Relaxed point defects in Zn2NCl (Pna21)

Each is one defect in a periodic cell, named by the atoms that it adds and removes. Nearby atoms may have rearranged, and its site needn't be the most stable one. Unless it was free, the lattice is the bulk crystal's, which may come from another functional.

C in place of one N atom (CCl16N15Zn32, charge -1), relaxed in r2SCAN:
64
Lattice="-6.1164 -7.4162 5.9523 6.1164 -7.4162 5.9523 -6.1164 7.4162 5.9523" pbc="T T T"
N -0.48 -0.898 1.053
Zn 0.004 -0.112 2.673
Zn -3.79 1.263 3.968
N 3.533 -4.658 4.133
N -2.575 -4.631 4.159
Cl 0.549 -2.923 4.214
N -2.638 2.786 4.223
Cl -2.665 -0.937 4.256
Zn 3.312 -4.067 5.913
Zn -2.922 3.491 5.932
Zn 0.175 -7.009 5.962
Zn -2.91 -4.194 5.972
Zn -5.921 0.269 5.979
Zn 0.729 -2.543 6.844
Zn -5.414 5.022 6.846
Zn -5.42 -2.493 6.891
Zn -2.399 -1.387 6.865
Cl -3.566 -6.504 6.994
Cl -6.67 -4.585 7.011
N -0.519 -1.099 7.096
N -0.485 -8.293 7.176
Cl 2.54 -6.505 7.232
Cl -0.522 -4.647 7.211
N -3.568 -2.871 7.169
N -6.579 -0.991 7.197
Cl -3.553 0.827 7.196
Cl -6.602 2.887 7.187
Zn -0.118 -0.257 8.699
Zn -3.271 -10.752 8.931
Zn -3.254 -3.4 8.939
Zn 2.876 -10.671 8.993
Zn -0.237 -7.749 8.967
Zn -6.278 -0.458 9
Zn -9.859 1.311 9.719
Zn -3.787 1.281 9.825
Zn -6.842 2.403 9.826
Zn -6.938 -5.131 10.037
Zn -0.677 -4.969 9.967
Cl 0.52 -10.252 10.125
C -5.612 -6.485 10.093
Zn -3.795 -5.983 10.099
Cl 0.544 -2.838 10.13
Cl -8.654 -0.904 10.12
N -5.643 0.934 10.129
Cl -2.466 -8.331 10.151
N 0.466 -6.486 10.193
N -2.521 -4.575 10.218
Cl -5.578 -2.707 10.165
Cl -2.536 -0.845 10.164
Zn -6.069 -7.4 11.659
Zn -2.837 -3.917 11.946
Zn -2.331 -8.71 12.839
Zn -5.401 -2.353 12.842
Zn -8.461 -1.214 12.842
Zn -2.362 -1.205 12.824
N -3.515 -10.212 13.08
Cl -6.657 -4.449 13.135
N -9.671 -2.685 13.133
Cl -3.465 -6.551 13.171
N -3.54 -2.683 13.162
Zn -3.209 -10.827 14.822
Zn -6.844 -4.956 15.67
N -5.625 -6.437 15.903
Zn -5.991 -7.135 17.592

C in place of one N atom (CCl16N15Zn32, charge +1), loosely relaxed in r2SCAN:
64
Lattice="-6.1164 -7.4162 5.9523 6.1164 -7.4162 5.9523 -6.1164 7.4162 5.9523" pbc="T T T"
N -0.501 -0.919 1.25
Zn -0.177 -0.109 2.907
Zn -3.814 1.204 3.799
N -2.543 -4.684 4.15
N -2.719 2.763 4.128
N 3.587 -4.679 4.19
Cl 0.512 -2.826 4.212
Cl -2.426 -0.767 4.182
Zn -2.909 -3.847 5.77
Zn -3.159 3.409 5.812
Zn -5.946 -7.166 5.908
Zn 0.152 -7.171 5.91
Zn 3.21 -3.926 5.856
Zn -5.947 0.359 5.898
Zn 0.693 -2.306 6.735
Zn -2.32 -1.141 6.808
Zn -5.396 -2.414 6.869
N -0.503 -8.421 7.141
N -3.496 -2.671 7.096
N -0.45 -0.803 7.106
Cl -3.613 0.915 7.133
Zn -5.458 4.982 7.066
Cl -3.567 -6.609 7.225
Cl 2.524 -6.594 7.173
Cl -6.639 -4.524 7.21
Cl -0.502 -4.512 7.178
N -6.566 -0.906 7.154
Cl -6.646 2.849 7.167
Zn -3.196 -3.543 8.718
Zn -3.15 -10.941 8.813
Zn 2.796 -3.418 8.81
Zn -0.213 -7.789 8.887
Zn -6.208 -0.235 8.852
Zn -0.22 -0.407 8.965
Zn -0.716 -4.986 9.708
Zn -3.674 -6.442 9.848
Zn -6.771 2.447 9.921
Zn -6.966 -4.968 9.974
N -2.652 -4.787 10.019
Zn -9.853 1.225 9.975
Zn -3.72 1.244 9.952
Cl -2.467 -8.39 10.136
N 0.432 -6.485 10.084
Cl 0.393 -2.825 10.091
Cl -2.52 -0.877 10.098
Cl 0.567 -10.254 10.182
Cl -5.667 -2.94 10.196
Cl -8.667 -0.898 10.17
N -5.597 0.944 10.165
C -5.633 -6.376 10.284
Zn -2.946 -4.004 11.697
Zn -5.741 -6.652 12.24
Zn -5.386 -2.438 12.801
Zn -8.485 -1.327 12.788
Zn -2.289 -8.724 12.922
Zn -2.353 -1.289 12.891
N -3.521 -2.807 13.021
N -3.577 -10.119 13.056
N -9.7 -2.791 13.108
Cl -3.493 -6.493 13.172
Cl -6.598 -4.592 13.268
Zn -3.134 -3.579 14.672
Zn -6.76 -4.993 15.905
N -5.608 -6.517 16.1

C in place of one N atom (CCl16N15Zn32, atomic moments summing to 0.7 μB), relaxed in r2SCAN:
64
Lattice="-6.1164 -7.4162 5.9523 6.1164 -7.4162 5.9523 -6.1164 7.4162 5.9523" pbc="T T T"
N -0.508 -0.941 1.233
Zn -0.165 -0.128 2.887
Zn -3.794 1.208 3.839
N -2.552 -4.688 4.131
N -2.698 2.769 4.132
N 3.583 -4.679 4.184
Cl 0.513 -2.847 4.218
Cl -2.516 -0.839 4.188
Zn -2.946 -3.858 5.747
Zn -3.113 3.451 5.805
Zn -5.938 -7.166 5.916
Zn 0.164 -7.157 5.931
Zn 3.228 -3.915 5.853
Zn -5.95 0.357 5.917
Zn 0.691 -2.32 6.793
Zn -2.332 -1.179 6.835
Zn -5.421 -2.421 6.86
Cl -6.657 -4.515 7.146
N -3.527 -2.696 7.084
N -0.474 -0.842 7.149
Zn -5.45 4.975 7.058
N -0.495 -8.407 7.162
Cl -3.56 -6.587 7.154
Cl 2.532 -6.581 7.176
Cl -0.486 -4.539 7.173
N -6.579 -0.908 7.165
Cl -3.609 0.909 7.16
Cl -6.632 2.845 7.186
Zn -3.172 -3.539 8.706
Zn -3.143 -10.933 8.812
Zn -0.203 -7.784 8.914
Zn -6.219 -0.277 8.886
Zn -0.209 -0.405 8.971
Zn -0.678 -4.969 9.748
Zn -3.683 -6.326 9.874
Zn -9.853 1.211 9.932
Zn -3.729 1.248 9.95
Zn -6.775 2.439 9.922
Zn -6.956 -5.022 9.984
N -2.58 -4.727 10.021
Cl -2.464 -8.359 10.137
N 0.454 -6.482 10.108
Cl 0.471 -2.81 10.127
Cl -2.53 -0.877 10.142
Cl 0.546 -10.263 10.162
C -5.613 -6.411 10.233
Cl -5.651 -2.88 10.188
Cl -8.646 -0.9 10.169
N -5.603 0.936 10.172
Zn -2.954 -3.945 11.667
Zn -5.832 -6.763 12.148
Zn -5.42 -2.459 12.789
Zn -8.48 -1.29 12.817
Zn -2.32 -8.673 12.897
Zn -2.367 -1.277 12.875
N -3.541 -2.793 13.018
N -3.566 -10.117 13.056
N -9.685 -2.771 13.11
Cl -3.517 -6.518 13.193
Cl -6.616 -4.589 13.257
Zn -3.139 -3.572 14.659
Zn -3.287 -10.834 14.758
Zn -6.767 -5.007 15.888
N -5.607 -6.518 16.105
